Relaxed surfaces of Ni5Rh6 (P-1)

Miller indices refer to the conventional cell with roughly a = 4.6 Å, b = 5.9 Å, c = 5.9 Å, alpha = 107.3°, beta = 104.6°, gamma = 96.4°. A slab's termination, or an adsorbate's site, needn't be the most stable one. Unless it was free, the lattice is the bulk crystal's, which may come from another functional.

A (1-12) slab (25 Ni and 30 Rh atoms, net moment 47.4 μB), relaxed in r2SCAN:
55
Lattice="6.9169 0 0 -0.4987 9.3445 0 0 0 22.9347" pbc="T T F"
Rh 5.487 0.265 7.201
Ni 1.089 1.16 7.245
Rh 5.944 2.855 7.221
Rh 1.491 3.671 7.248
Rh 3.999 4.54 7.206
Ni 2.025 6.252 7.247
Rh -0.017 7.91 7.213
Rh 2.507 8.748 7.209
Ni 3.457 2 7.279
Ni 6.486 5.395 7.254
Ni 4.456 7.063 7.277
Rh 3.984 0.584 9.339
Rh 6.488 1.437 9.32
Ni 2.045 2.291 9.312
Ni 4.493 3.139 9.292
Ni 0.019 3.97 9.334
Rh 2.493 4.835 9.33
Rh 4.997 5.682 9.318
Rh 0.554 6.513 9.319
Ni 3.044 7.39 9.304
Ni 5.45 8.234 9.343
Rh 1.025 9.097 9.347
Rh 0.575 2.575 11.443
Rh 3.045 3.416 11.449
Ni 5.543 4.291 11.445
Ni 0.067 0.036 11.467
Ni 2.512 0.881 11.484
Rh 4.982 1.738 11.461
Ni 1.01 5.125 11.489
Rh 3.507 6 11.486
Rh 5.977 6.841 11.492
Rh 1.57 7.678 11.474
Ni 4.041 8.535 11.451
Rh 5.528 0.319 13.587
Ni 1.103 1.182 13.592
Ni 3.509 2.026 13.631
Rh 5.999 2.903 13.616
Rh 1.556 3.734 13.617
Rh 4.06 4.581 13.605
Ni 6.534 5.446 13.601
Ni 2.06 6.277 13.643
Ni 4.507 7.125 13.622
Rh 0.065 7.979 13.614
Rh 2.569 8.832 13.595
Rh 4.046 0.668 15.726
Rh 6.57 1.506 15.721
Ni 2.097 2.353 15.658
Ni 4.528 3.164 15.688
Ni 0.067 4.021 15.681
Rh 2.554 4.876 15.729
Rh 5.062 5.745 15.687
Rh 0.608 6.561 15.714
Ni 3.096 7.416 15.656
Ni 5.463 8.255 15.69
Rh 1.065 9.151 15.734

A (021) slab (25 Ni and 30 Rh atoms, net moment 46 μB), relaxed in r2SCAN:
55
Lattice="4.5171 0 0 -2.2557 14.314 0 0 0 22.9069" pbc="T T F"
Rh 3.845 1.289 7.187
Rh 1.548 2.557 7.183
Ni 3.853 3.868 7.248
Rh 1.557 5.216 7.212
Rh -0.703 6.446 7.221
Rh -0.716 9.11 7.215
Rh 1.535 12.927 7.209
Ni -0.677 14.201 7.247
Ni 1.587 7.812 7.26
Ni 1.588 10.334 7.256
Ni -0.676 11.699 7.266
Rh 2.333 1.238 9.321
Ni 0.089 2.595 9.299
Rh 2.335 3.887 9.301
Ni 0.087 5.138 9.286
Ni 2.348 6.496 9.296
Rh 0.083 7.75 9.312
Ni 2.353 9.028 9.312
Rh 0.106 10.397 9.321
Rh 2.346 11.66 9.323
Ni 0.1 12.972 9.341
Rh -2.167 14.283 9.332
Rh 3.119 2.531 11.436
Ni 0.854 3.815 11.413
Rh 3.13 5.178 11.421
Rh 0.853 6.45 11.431
Ni 0.862 14.236 11.447
Ni 0.864 1.282 11.46
Ni 3.122 7.759 11.453
Rh 0.873 9.067 11.475
Rh -1.404 10.339 11.486
Ni 0.872 11.703 11.494
Rh -1.393 12.987 11.47
Rh 3.893 1.234 13.575
Ni 1.626 2.546 13.566
Rh 3.897 3.858 13.584
Rh 1.621 5.121 13.586
Ni -0.627 6.49 13.595
Rh 1.643 7.768 13.595
Ni -0.621 9.022 13.611
Ni 1.64 10.379 13.621
Rh -0.609 11.631 13.606
Ni 1.637 12.923 13.608
Rh -0.606 14.28 13.586
Ni 2.402 3.819 15.641
Ni 0.139 7.705 15.647
Ni 2.403 1.316 15.66
Rh 0.191 2.591 15.698
Ni 0.139 5.184 15.651
Rh 2.442 6.408 15.692
Rh 2.43 9.072 15.686
Rh 0.17 10.302 15.695
Ni 2.391 11.65 15.659
Rh 0.179 12.961 15.724
Rh -2.118 14.229 15.72

A (12-2) slab (25 Ni and 30 Rh atoms, net moment 47.7 μB), relaxed in r2SCAN:
55
Lattice="6.8916 0 0 0.6074 9.4062 0 0 0 22.9353" pbc="T T F"
Rh 5.92 1.163 7.24
Ni 3.471 2.048 7.238
Ni 5.476 3.751 7.249
Rh 2.98 4.604 7.227
Rh 4.989 6.29 7.22
Rh 7.026 8.009 7.214
Rh 4.499 8.862 7.22
Ni 1.486 0.341 7.262
Rh 0.978 2.869 7.266
Ni 0.557 5.419 7.283
Ni 2.543 7.148 7.281
Rh 2.969 0.6 9.327
Ni 0.514 1.442 9.35
Rh 4.977 2.324 9.311
Ni 6.937 4.04 9.308
Ni 2.038 5.746 9.28
Ni 4.038 7.436 9.29
Rh 1.594 8.304 9.333
Ni 6.028 9.129 9.312
Rh 2.477 3.158 9.363
Rh 4.498 4.871 9.361
Rh 6.487 6.564 9.353
Ni 0.007 0.064 11.42
Rh 6.444 2.62 11.448
Rh 3.559 6.045 11.449
Ni 5.525 7.763 11.431
Rh 4.454 0.888 11.487
Ni 2.003 1.754 11.468
Ni 3.998 3.445 11.515
Rh 1.526 4.323 11.456
Ni 5.979 5.152 11.504
Rh 1.054 6.869 11.487
Rh 3.088 8.592 11.479
Rh 1.529 0.35 13.573
Rh 5.921 1.185 13.625
Ni 3.492 2.066 13.585
Rh 1.037 2.909 13.609
Ni 5.476 3.786 13.623
Rh 3.019 4.61 13.602
Ni 0.575 5.479 13.646
Rh 5.018 6.351 13.582
Rh 7.007 8.044 13.574
Ni 4.567 8.875 13.627
Ni 2.575 7.168 13.655
Rh 3.027 0.639 15.669
Ni 0.535 1.46 15.698
Rh 4.978 2.346 15.695
Ni 2.52 3.167 15.673
Rh 7.006 4.053 15.715
Rh 4.479 4.906 15.722
Ni 2.07 5.766 15.655
Rh 6.516 6.625 15.716
Ni 4.056 7.495 15.652
Rh 1.633 8.311 15.708
Ni 6.029 9.164 15.686

A (-211) slab (25 Ni and 30 Rh atoms, net moment 47.1 μB), relaxed in r2SCAN:
55
Lattice="6.9447 0 0 -0.4772 9.3641 0 0 0 22.8567" pbc="T T F"
Rh 5.479 0.303 7.231
Rh 0.987 1.165 7.206
Rh 3.517 2.018 7.19
Ni 1.507 3.73 7.241
Ni 3.987 4.529 7.223
Ni 6.478 5.321 7.236
Ni 2.035 6.193 7.242
Rh 4.486 7.041 7.211
Rh 0.036 7.897 7.193
Rh 2.505 8.758 7.224
Ni 6.004 2.866 7.254
Ni 4.007 0.516 9.269
Ni 6.485 1.366 9.294
Rh 2.005 2.237 9.325
Rh 4.518 3.09 9.317
Rh 0.043 3.932 9.335
Rh 2.535 4.829 9.31
Rh 5.002 5.675 9.306
Rh 0.56 6.534 9.293
Ni 3.032 7.397 9.294
Ni 5.502 8.249 9.269
Ni 1.037 9.065 9.253
Rh 2.518 0.837 11.429
Rh 5.032 1.696 11.411
Ni 0.549 2.552 11.436
Ni 3.022 3.421 11.43
Ni 5.517 4.233 11.428
Ni 1.066 5.045 11.426
Ni 3.539 5.914 11.42
Rh 6.002 6.769 11.445
Rh 1.571 7.628 11.428
Rh 4.034 8.475 11.428
Rh -0.423 9.354 11.429
Rh 1.554 3.637 13.547
Rh 4.046 4.533 13.521
Rh 6.515 5.376 13.54
Rh 2.083 6.229 13.531
Ni 5.531 0.216 13.588
Ni 1.057 1.068 13.562
Rh 3.529 1.931 13.564
Rh 6.032 2.79 13.55
Ni 4.548 7.099 13.562
Ni 0.082 7.949 13.588
Ni 2.574 8.765 13.603
Rh 6.548 1.424 15.645
Ni 2.054 2.273 15.615
Ni 4.556 3.144 15.62
Ni 0.102 3.936 15.634
Ni 2.582 4.735 15.616
Ni 5.029 5.6 15.603
Rh 5.554 8.162 15.625
Rh 1.106 9.071 15.633
Rh 4.053 0.568 15.664
Rh 0.572 6.447 15.667
Rh 3.102 7.3 15.651

A (210) slab (30 Ni and 36 Rh atoms, net moment 58.6 μB), relaxed in r2SCAN:
66
Lattice="5.8276 0 0 2.3211 12.7513 0 0 0 23.6481" pbc="T T F"
Rh 5.772 0.041 7.187
Rh 2.448 1.112 7.174
Rh 1.152 3.46 7.183
Rh 3.557 4.714 7.196
Rh 4.626 8.002 7.174
Rh 7.009 9.259 7.151
Ni 4.711 2.287 7.343
Ni 5.902 5.79 7.335
Ni 3.576 10.409 7.323
Ni 5.835 11.557 7.34
Ni 2.326 6.887 7.352
Ni 0.624 1.694 9.014
Rh 2.927 2.889 9.014
Rh 5.3 4.056 9.026
Ni 1.827 5.194 9.028
Rh 6.398 7.514 9.034
Rh 2.966 8.658 9.02
Ni 5.284 9.789 8.999
Rh 7.569 10.998 9.012
Rh 4.103 12.179 9.009
Ni 4.133 0.584 9.058
Ni 4.092 6.331 9.076
Ni 2.345 1.112 10.901
Rh 4.679 2.281 10.904
Rh 1.238 3.443 10.91
Ni 3.546 4.596 10.912
Rh 5.842 5.774 10.924
Rh 2.387 6.937 10.907
Ni 4.719 8.102 10.907
Ni 6.996 9.211 10.913
Rh 3.524 10.387 10.903
Rh 5.861 11.572 10.873
Ni 2.396 12.748 10.884
Rh 4.096 0.547 12.738
Rh 0.655 1.708 12.744
Ni 2.988 2.877 12.747
Rh 4.131 6.353 12.745
Ni 6.486 7.53 12.735
Ni 2.935 8.638 12.741
Rh 5.268 9.803 12.741
Rh 7.641 10.966 12.724
Ni 4.109 12.145 12.736
Ni 5.259 3.992 12.764
Rh 1.794 5.169 12.776
Rh 2.407 1.1 14.634
Ni 4.71 2.295 14.634
Ni 1.201 3.405 14.59
Rh 3.552 4.562 14.639
Rh 5.914 5.742 14.636
Ni 2.371 6.951 14.649
Rh 4.689 8.082 14.628
Rh 7.085 9.227 14.614
Ni 3.563 10.409 14.572
Ni 5.828 11.546 14.62
Rh 2.355 12.684 14.622
Ni 0.623 1.703 16.305
Ni 1.82 5.183 16.308
Ni 4.079 6.331 16.325
Ni 5.329 9.854 16.296
Ni 7.581 10.95 16.313
Rh 4.182 0.529 16.465
Rh 2.885 2.877 16.474
Rh 5.39 3.948 16.461
Rh 6.474 7.481 16.497
Rh 3.029 8.738 16.474
Rh 4.098 12.026 16.452

A (10-3) slab (30 Ni and 36 Rh atoms, net moment 57.5 μB), relaxed in r2SCAN:
66
Lattice="5.8089 0 0 2.4417 12.8904 0 0 0 23.6185" pbc="T T F"
Rh 4.088 0.615 7.222
Rh 5.267 4.068 7.158
Rh 1.763 5.35 7.208
Rh 4.168 6.482 7.199
Rh 7.638 11.155 7.185
Rh 4.199 12.369 7.232
Ni 2.882 2.903 7.317
Ni 2.943 8.753 7.328
Ni 5.32 9.982 7.305
Ni 0.625 1.72 7.381
Ni 6.49 7.604 7.371
Ni 2.331 1.152 9.033
Rh 4.643 2.333 9.043
Rh 1.206 3.528 9.042
Rh 3.539 4.704 9.025
Ni 5.882 5.828 9.04
Ni 2.364 7.02 9.023
Rh 4.713 8.197 9.01
Rh 7.044 9.404 9.02
Rh 3.615 10.572 9.008
Ni 5.946 11.748 9.023
Ni 8.231 12.862 9.009
Rh 4.063 0.582 10.887
Rh 0.625 1.753 10.888
Ni 2.959 2.927 10.904
Ni 5.252 4.082 10.899
Ni 1.766 5.255 10.875
Rh 4.105 6.42 10.896
Rh 6.484 7.599 10.905
Rh 2.996 8.785 10.923
Ni 5.359 9.947 10.92
Ni 7.609 11.121 10.879
Rh 4.172 12.283 10.866
Ni 2.381 1.144 12.739
Ni 4.631 2.318 12.698
Rh 1.185 3.481 12.695
Rh 3.506 4.666 12.714
Rh 5.885 5.846 12.722
Ni 2.416 7.011 12.743
Ni 4.738 8.184 12.72
Ni 7.031 9.339 12.715
Rh 3.557 10.512 12.73
Rh 5.928 11.684 12.732
Rh 2.451 12.873 12.752
Ni 4.045 0.518 14.596
Rh 0.566 1.693 14.611
Rh 2.946 2.861 14.598
Rh 5.277 4.069 14.609
Ni 1.818 5.246 14.595
Ni 4.108 6.438 14.578
Rh 6.451 7.562 14.594
Rh 2.975 8.737 14.577
Rh 5.347 9.932 14.576
Ni 7.659 11.114 14.586
Ni 4.2 12.294 14.609
Ni 3.5 4.661 16.248
Ni 3.556 10.546 16.238
Ni 4.67 2.284 16.314
Ni 1.238 3.513 16.29
Ni 7.108 9.363 16.301
Rh 2.352 1.11 16.433
Rh 5.822 5.784 16.42
Rh 2.419 6.916 16.41
Rh 5.902 11.65 16.397
Rh 2.424 12.787 16.386
Rh 4.723 8.197 16.461

A (1-31) slab (30 Ni and 36 Rh atoms, net moment 56.5 μB), relaxed in r2SCAN:
66
Lattice="8.23 0 0 2.489 9.142 0 0 0 23.5836" pbc="T T F"
Rh 2.491 0.837 7.238
Rh 4.922 1.678 7.21
Rh 1.634 3.268 7.244
Rh 8.982 5.785 7.213
Rh 5.832 7.461 7.202
Rh 8.256 8.325 7.207
Ni 8.248 0.076 7.314
Ni 4.111 4.107 7.327
Ni 3.294 6.647 7.286
Ni 7.458 2.516 7.373
Ni 6.63 4.972 7.373
Ni 4.143 0.015 9.019
Rh 6.604 0.826 9.044
Ni 0.836 1.661 9.024
Ni 3.309 2.472 9.046
Rh 5.76 3.321 9.037
Ni 8.231 4.14 9.009
Rh 2.486 4.953 9.011
Rh 4.949 5.815 9.007
Ni 7.426 6.682 9.012
Rh 9.91 7.473 9.011
Rh 4.131 8.328 9.01
Ni 4.92 1.654 10.847
Ni 8.241 8.322 10.847
Rh 2.467 0.83 10.877
Rh 7.455 2.469 10.899
Rh 1.653 3.316 10.875
Ni 4.125 4.17 10.872
Rh 6.618 5.004 10.893
Rh 9.043 5.845 10.873
Ni 3.339 6.655 10.905
Rh 5.806 7.475 10.897
Ni 2.519 9.121 10.899
Rh 6.593 0.821 12.691
Ni 0.856 1.654 12.712
Rh 3.328 2.508 12.709
Rh 5.756 3.356 12.685
Ni 8.291 4.171 12.737
Rh 2.514 4.994 12.706
Ni 4.952 5.846 12.685
Ni 7.459 6.644 12.737
Rh 9.894 7.491 12.686
Ni 4.131 8.311 12.679
Rh 6.657 9.122 12.711
Rh 7.452 2.503 14.547
Ni 1.672 3.352 14.537
Rh 6.607 4.999 14.539
Rh 0.032 0.009 14.577
Rh 2.495 0.871 14.573
Ni 4.98 1.685 14.575
Ni 4.145 4.163 14.559
Ni 9.068 5.81 14.564
Rh 3.339 6.638 14.574
Rh 5.79 7.493 14.572
Ni 8.274 8.285 14.571
Ni 6.581 0.853 16.21
Ni 5.753 3.308 16.21
Ni 0.87 1.717 16.257
Rh 3.347 2.556 16.34
Rh 2.49 4.987 16.345
Ni 4.963 5.748 16.27
Ni 4.176 8.319 16.298
Rh 4.229 0.039 16.37
Rh 8.289 4.147 16.373
Rh 7.444 6.641 16.377
Rh 9.869 7.506 16.382

A (011) slab (20 Ni and 24 Rh atoms, net moment 34.6 μB), relaxed in r2SCAN:
44
Lattice="4.5171 0 0 0.7819 9.3436 0 0 0 27.1182" pbc="T T F"
Ni 0.802 1.54 7.415
Rh 3.014 0.445 7.528
Ni 1.575 8.519 7.863
Rh 3.809 7.251 8.126
Rh 1.55 6.031 8.392
Ni 3.835 4.767 8.73
Rh 1.534 3.482 8.902
Rh 3.807 2.279 9.198
Ni 1.573 0.888 9.585
Rh 4.6 9.005 9.865
Ni 2.355 7.766 10.148
Ni 4.609 6.45 10.433
Rh 2.339 5.233 10.738
Ni 4.62 3.988 11.035
Rh 2.332 2.665 11.338
Rh 4.602 1.438 11.63
Ni 2.342 0.152 11.938
Rh 0.857 8.219 12.207
Rh 3.137 6.983 12.495
Ni 0.866 5.659 12.805
Rh 3.137 4.406 13.114
Ni 0.877 3.2 13.415
Ni 3.105 1.869 13.703
Rh 0.845 0.663 14.004
Ni 3.898 8.753 14.313
Rh 1.627 7.43 14.623
Rh 3.907 6.193 14.911
Ni 1.64 4.917 15.18
Rh 3.897 3.631 15.488
Rh 1.65 2.404 15.78
Ni 3.879 1.081 16.084
Rh 2.425 9.18 16.381
Ni 4.672 7.963 16.685
Ni 2.409 6.647 16.971
Rh 4.681 5.408 17.253
Ni 2.409 4.181 17.533
Rh 4.692 2.79 17.92
Rh 2.448 1.587 18.216
Ni 0.147 0.302 18.388
Rh 3.214 8.382 18.726
Rh 0.955 7.161 18.992
Ni 3.189 5.894 19.255
Rh 0.968 4.624 19.59
Ni 3.18 3.529 19.703

A (02-1) slab (20 Ni and 24 Rh atoms, net moment 37.3 μB), relaxed in r2SCAN with the first 17 atoms held:
44
Lattice="4.5171 0 0 -0.8603 10.7608 0 0 0 25.39" pbc="T T F"
Rh 3.746 5.662 10.757
Rh 0.002 3.185 11.013
Rh 0.78 0.664 11.237
Rh 0.693 8.949 11.493
Rh 1.469 6.425 11.758
Ni 2.261 3.95 11.995
Ni 3.037 1.458 12.243
Ni 2.959 9.74 12.544
Ni 3.742 7.262 12.846
Ni 0.001 4.77 13.093
Rh 0.792 2.294 13.33
Rh 0.708 10.532 13.595
Rh 1.481 8.056 13.851
Rh 2.26 5.534 14.075
Rh 3.033 3.058 14.331
Rh 3.809 0.535 14.596
Ni 3.74 8.82 14.833
Ni -0.057 8.239 7.416
Ni 0.725 5.816 7.633
Rh 1.539 3.339 7.746
Rh 2.298 0.794 8.012
Rh 2.174 9.082 8.158
Rh 2.945 6.545 8.343
Rh 3.764 4.078 8.636
Rh 0.022 1.555 8.86
Ni -0.074 9.892 9.168
Ni 0.718 7.403 9.45
Ni 1.504 4.857 9.737
Ni 2.277 2.383 10.001
Ni 2.193 10.638 10.226
Rh 2.975 8.183 10.463
Ni -0.02 6.349 15.102
Ni 0.758 3.863 15.358
Ni 1.549 1.357 15.615
Ni 1.459 9.606 15.881
Rh 2.242 7.116 16.223
Rh 2.999 4.63 16.452
Rh 3.829 2.163 16.726
Rh -0.772 10.417 16.966
Rh -0.045 7.945 17.123
Rh 0.695 5.374 17.361
Ni 1.544 2.884 17.458
Ni 2.313 0.458 17.693
Ni 2.165 8.85 17.991

A (1-10) slab (30 Ni and 36 Rh atoms, net moment 52.9 μB), relaxed in r2SCAN:
66
Lattice="6.9169 0 0 2.0627 10.5962 0 0 0 25.6325" pbc="T T F"
Ni 2.102 10.524 7.333
Ni 3.465 2.824 7.657
Ni 8.018 8.223 7.66
Ni 2.416 0.472 7.981
Ni 6.976 5.795 8.034
Rh 5.91 3.441 8.249
Rh 3.526 8.719 8.247
Rh 4.91 0.995 8.502
Rh 2.5 6.316 8.557
Rh 1.483 3.933 8.868
Rh 5.97 9.23 8.857
Rh 0.493 1.529 9.18
Rh 4.99 6.794 9.207
Rh 3.991 4.424 9.524
Rh 8.481 9.702 9.612
Rh 2.946 1.991 9.941
Rh 7.458 7.291 9.943
Ni 6.443 4.885 10.286
Ni 4.022 10.197 10.292
Ni 5.459 2.482 10.575
Ni 3.046 7.787 10.609
Ni 4.416 0.108 10.906
Ni 1.991 5.395 10.901
Ni 5.435 8.322 11.221
Ni 0.94 3.017 11.259
Ni 6.874 0.65 11.597
Ni 4.444 5.934 11.579
Rh 3.454 3.563 11.964
Rh 7.937 8.857 11.993
Rh 2.43 1.127 12.318
Rh 6.924 6.425 12.322
Rh 5.913 4.043 12.657
Rh 3.487 9.346 12.654
Rh 4.928 1.612 12.975
Rh 2.5 6.905 12.978
Rh 1.494 4.528 13.314
Rh 5.98 9.826 13.31
Rh 4.967 7.394 13.64
Rh 0.47 2.091 13.668
Ni 3.967 5.004 14.035
Ni 8.46 10.317 14.053
Ni 2.984 2.637 14.374
Ni 7.468 7.929 14.411
Ni 1.933 0.26 14.731
Ni 6.424 5.546 14.727
Ni 2.94 8.464 15.023
Ni 5.382 3.172 15.057
Ni 4.398 0.77 15.347
Ni 1.965 6.054 15.341
Rh 0.978 3.664 15.691
Rh 5.446 8.96 15.69
Rh 4.422 6.549 16.02
Rh 6.85 1.231 16.109
Rh 7.914 9.457 16.426
Rh 3.431 4.125 16.452
Rh 2.441 1.721 16.764
Rh 6.934 7.021 16.775
Rh 5.931 4.66 17.131
Rh 3.486 9.934 17.076
Rh 4.931 2.214 17.384
Rh 2.46 7.532 17.386
Ni 5.927 10.455 17.598
Ni 1.508 5.182 17.652
Ni 7.376 2.83 17.975
Ni 4.885 8.028 17.972
Ni 3.885 5.726 18.299

A (001) slab (20 Ni and 24 Rh atoms, net moment 36.4 μB), relaxed in r2SCAN:
44
Lattice="4.5171 0 0 -1.3954 11.5336 0 0 0 24.931" pbc="T T F"
Ni 0.084 0.116 7.442
Ni 0.782 2.418 7.923
Ni 0.127 8.182 7.919
Rh 1.54 4.843 8.194
Rh 0.896 10.634 8.151
Rh 3.004 1.614 8.526
Rh 2.338 7.338 8.591
Rh 3.822 4.068 9.028
Rh 3.157 9.775 9.039
Ni 0.814 0.712 9.617
Ni 0.097 6.469 9.58
Ni 1.567 3.127 10.127
Ni 0.894 8.869 10.09
Rh 1.65 11.364 10.547
Rh 2.326 5.602 10.558
Rh 3.808 2.269 11.015
Rh 3.14 8.021 11.035
Rh 0.079 4.75 11.515
Rh -0.593 10.503 11.51
Ni 1.573 1.417 11.987
Ni 0.883 7.197 11.986
Ni 2.327 3.826 12.474
Ni 1.655 9.612 12.457
Ni 3.805 0.487 12.943
Ni 3.099 6.241 12.945
Rh 0.058 2.935 13.421
Rh -0.615 8.688 13.416
Rh 0.843 5.417 13.896
Rh 0.174 11.169 13.916
Rh 2.332 2.074 14.384
Rh 1.656 7.836 14.373
Ni 3.088 4.569 14.841
Ni 2.415 10.311 14.804
Ni 0.046 1.192 15.314
Ni -0.632 6.969 15.35
Rh 0.825 3.663 15.892
Rh 0.16 9.37 15.903
Rh 1.644 6.1 16.339
Rh 2.373 0.291 16.405
Rh 2.442 8.595 16.737
Rh 3.086 2.804 16.78
Ni 3.855 5.256 17.012
Ni -1.317 11.02 17.008
Ni 0.776 1.789 17.489

A (10-1) slab (30 Ni and 36 Rh atoms, net moment 54 μB), relaxed in r2SCAN:
66
Lattice="6.9447 0 0 1.0448 10.0081 0 0 0 26.2483" pbc="T T F"
Ni 7.93 9.938 7.329
Ni 5.549 9.214 7.644
Ni 1.448 4.188 7.699
Ni 6.038 3.442 8.025
Ni 3.047 8.48 8.011
Rh 7.524 7.699 8.25
Rh 3.521 2.726 8.279
Rh 0.997 1.917 8.584
Rh 4.973 6.955 8.639
Rh 5.471 1.155 8.936
Rh 2.536 6.168 8.952
Rh 2.995 0.385 9.301
Rh 6.969 5.37 9.328
Rh 4.52 4.603 9.656
Rh 1.59 9.588 9.733
Rh 2.021 3.841 10.111
Rh 6.012 8.822 10.106
Ni 6.501 3.025 10.44
Ni 3.555 8.041 10.453
Ni 4.006 2.256 10.78
Ni 1.077 7.244 10.779
Ni 1.526 1.522 11.126
Ni 5.515 6.527 11.135
Ni 5.978 0.796 11.481
Ni 3.033 5.796 11.5
Ni 3.499 0.016 11.837
Ni 0.552 5.029 11.864
Rh 5.03 4.232 12.181
Rh 2.084 9.234 12.21
Rh 2.522 3.461 12.585
Rh 6.52 8.465 12.577
Rh 6.998 2.691 12.928
Rh 4.052 7.701 12.95
Rh 4.508 1.884 13.299
Rh 1.563 6.895 13.32
Rh 2.041 1.12 13.671
Rh 6.039 6.124 13.663
Rh 6.476 0.351 14.038
Rh 3.531 5.353 14.068
Ni 1.064 4.556 14.385
Ni 5.062 9.57 14.411
Ni 5.528 3.789 14.749
Ni 2.583 8.789 14.767
Ni 3.046 3.058 15.113
Ni 7.035 8.063 15.122
Ni 0.539 2.341 15.469
Ni 4.555 7.33 15.468
Ni 5.006 1.544 15.795
Ni 2.059 6.561 15.809
Rh 2.549 0.763 16.143
Rh 6.539 5.744 16.137
Rh 1.071 10.006 16.515
Rh 4.041 4.982 16.592
Rh 1.592 4.215 16.92
Rh 5.566 9.201 16.947
Rh 6.024 3.417 17.297
Rh 3.09 8.43 17.313
Rh 3.587 2.63 17.61
Rh 7.564 7.668 17.665
Rh 1.037 1.886 17.999
Rh 5.039 6.859 17.969
Ni 5.513 1.105 18.237
Ni 2.523 6.143 18.223
Ni 7.113 5.397 18.55
Ni 3.012 0.372 18.604
Ni 1.675 9.655 18.919

A (1-10) slab (15 Ni and 18 Rh atoms, net moment 26.5 μB), relaxed in r2SCAN with the first 13 atoms held:
33
Lattice="5.8276 0 0 2.8808 6.2885 0 0 0 25.311" pbc="T T F"
Ni 5.836 6.01 10.613
Ni 7.562 4.07 10.934
Ni 3.459 2.13 11.256
Ni 5.225 0.223 11.601
Rh 4.03 4.612 11.965
Rh 5.813 2.675 12.299
Rh 1.734 0.772 12.637
Rh 6.415 5.151 12.995
Rh 2.336 3.248 13.334
Rh 4.118 1.311 13.667
Ni 2.924 5.7 14.032
Ni 4.689 3.792 14.377
Ni 6.415 1.852 14.698
Ni 0.064 0.027 7.328
Ni 4.628 4.432 7.642
Ni 6.39 2.421 7.97
Rh 2.308 0.546 8.238
Rh 6.949 4.895 8.517
Rh 2.852 2.99 8.874
Rh 4.659 1.094 9.203
Rh 3.479 5.462 9.597
Rh 5.245 3.519 9.921
Ni 1.189 1.62 10.279
Ni 5.194 6.201 15.036
Ni 6.978 4.318 15.347
Rh 2.907 2.395 15.693
Rh 4.689 0.445 16.1
Rh 3.507 4.845 16.424
Rh 5.28 2.931 16.75
Rh 1.19 1.029 17.069
Rh 5.866 5.393 17.37
Ni 1.73 3.483 17.594
Ni 3.459 1.581 17.966

A (10-1) slab (15 Ni and 18 Rh atoms, net moment 27.1 μB), relaxed in r2SCAN with the first 11 atoms held:
33
Lattice="5.8089 0 0 -2.2821 5.9825 0 0 0 25.9041" pbc="T T F"
Ni -0.543 2.087 11.139
Ni 2.348 5.555 11.484
Ni 1.762 3.026 11.85
Rh 1.19 0.503 12.197
Rh 4.108 3.931 12.573
Rh 3.516 1.418 12.934
Rh 0.665 4.842 13.315
Rh 0.073 2.329 13.675
Rh 2.991 5.757 14.051
Ni 2.419 3.234 14.399
Ni 1.833 0.705 14.765
Ni 3.548 5.895 7.325
Ni 2.952 3.463 7.643
Ni 2.329 0.953 7.989
Rh -0.548 4.399 8.251
Rh 4.633 1.834 8.587
Rh 1.763 5.308 8.925
Rh 1.201 2.758 9.318
Rh 0.637 0.257 9.721
Rh 3.532 3.68 10.103
Ni 2.981 1.154 10.437
Ni 0.097 4.591 10.788
Ni -1.094 4.176 15.111
Ni 4.072 1.652 15.48
Ni 1.223 5.097 15.793
Rh 0.644 2.575 16.145
Rh 0.038 0.027 16.577
Rh 3.003 3.494 16.941
Rh 2.383 0.953 17.289
Rh -0.468 4.433 17.602
Rh 4.733 1.83 17.982
Ni 1.798 5.291 18.2
Ni 1.226 2.878 18.555

A (001) slab (10 Ni and 12 Rh atoms, net moment 18.3 μB), relaxed in r2SCAN with the first 8 atoms held:
22
Lattice="4.5171 0 0 -0.6977 5.7668 0 0 0 24.4302" pbc="T T F"
Rh 2.33 5.58 10.572
Rh 3.818 2.251 11.039
Rh 0.089 4.73 11.5
Ni 1.559 1.42 11.965
Ni 2.34 3.836 12.465
Ni 3.819 0.485 12.966
Rh 0.074 2.941 13.431
Rh 0.862 5.42 13.892
Ni 0.073 0.089 7.432
Ni 0.815 2.393 7.889
Rh 1.569 4.84 8.162
Rh 3.026 1.581 8.547
Rh 3.832 3.99 9.03
Ni 0.806 0.701 9.608
Ni 1.573 3.123 10.114
Rh 2.348 2.078 14.377
Ni 3.112 4.582 14.845
Ni 0.077 1.214 15.344
Rh 0.852 3.612 15.902
Rh 2.363 0.32 16.346
Rh 3.125 2.809 16.746
Ni -0.623 5.253 16.989

A (010) slab (10 Ni and 12 Rh atoms, net moment 19 μB), relaxed in r2SCAN:
22
Lattice="4.5171 0 0 1.4796 5.6367 0 0 0 24.6402" pbc="T T F"
Ni 3.065 1.691 7.389
Rh 0.753 2.769 7.681
Ni 3.048 3.962 8.163
Rh 5.316 5.21 8.551
Rh 1.544 0.725 9.07
Ni 3.851 1.963 9.65
Rh 1.583 3.192 10.123
Rh 3.836 4.369 10.603
Ni 1.575 5.619 11.116
Rh 2.347 1.182 11.582
Ni 4.607 2.328 12.063
Ni 2.334 3.599 12.578
Rh 4.594 4.746 13.058
Ni 0.849 0.309 13.525
Rh 3.105 1.559 14.037
Rh 0.841 2.736 14.517
Ni 3.09 3.964 14.991
Rh 5.397 5.203 15.571
Rh 1.625 0.717 16.089
Ni 3.893 1.966 16.477
Rh 1.671 3.158 16.959
Ni 3.876 4.237 17.251
